Relaxed structures from a DFT study of the reaction N2H4* + O* → NH2NH* + OH* on Mo(110) precovered with 10.7 O per nm²

They can include metastable forms and reference structures, such as a clean host or a free molecule. Learned potentials proposed many of the starting structures, and made any amorphous part.

A slab (Mo64O12), relaxed in rev-vdW-DF2 with the first 32 atoms held:
76
Lattice="10.9074 0 0 -3.6358 10.2836 0 0 0 22.5" pbc="T T F"
Mo 0 0 6
Mo 2.727 0 6
Mo 5.454 0 6
Mo 8.181 0 6
Mo -0.909 2.571 6
Mo 1.818 2.571 6
Mo 4.545 2.571 6
Mo 7.272 2.571 6
Mo -1.818 5.142 6
Mo 0.909 5.142 6
Mo 3.636 5.142 6
Mo 6.363 5.142 6
Mo -2.727 7.713 6
Mo 0 7.713 6
Mo 2.727 7.713 6
Mo 5.454 7.713 6
Mo 0.909 1.285 8.226
Mo 3.636 1.285 8.226
Mo 6.363 1.285 8.226
Mo 9.089 1.285 8.226
Mo 0 3.856 8.226
Mo 2.727 3.856 8.226
Mo 5.454 3.856 8.226
Mo 8.181 3.856 8.226
Mo -0.909 6.427 8.226
Mo 1.818 6.427 8.226
Mo 4.545 6.427 8.226
Mo 7.272 6.427 8.226
Mo -1.818 8.998 8.226
Mo 0.909 8.998 8.226
Mo 3.636 8.998 8.226
Mo 6.363 8.998 8.226
Mo -0.892 2.567 10.425
Mo 6.357 5.174 10.44
Mo 5.442 7.762 10.446
Mo 8.17 0.049 10.49
Mo 1.852 2.495 10.464
Mo 4.58 2.53 10.474
Mo 7.258 2.6 10.473
Mo 0.936 5.07 10.477
Mo 3.671 5.112 10.464
Mo 9.083 5.114 10.47
Mo 0.025 7.632 10.465
Mo 2.756 7.678 10.451
Mo 8.176 7.689 10.492
Mo -0.885 10.202 10.466
Mo -3.622 10.268 10.476
Mo 1.871 10.25 10.507
Mo 9.146 1.43 12.637
Mo 8.242 3.976 12.646
Mo 3.729 0.893 12.67
Mo 0.963 1.197 12.74
Mo 2.887 3.461 12.681
Mo 0.124 3.749 12.671
Mo 5.432 4.213 12.681
Mo 1.968 6.049 12.684
Mo -0.788 6.308 12.722
Mo 7.292 6.541 12.676
Mo 4.522 6.787 12.673
Mo 1.047 8.594 12.684
Mo -1.694 8.89 12.737
Mo 6.4 9.074 12.668
Mo 6.251 1.676 12.849
Mo 3.616 9.358 12.826
O 4.618 2.586 13.695
O 3.751 5.134 13.656
O 2.839 7.699 13.674
O 1.642 10.263 13.734
O 7.705 0.742 13.845
O 2.299 0.226 13.936
O 10.361 0.407 13.868
O 1.411 2.818 13.902
O 0.52 5.323 13.903
O 8.599 5.517 13.869
O -0.387 7.924 13.935
O 7.683 8.126 13.879
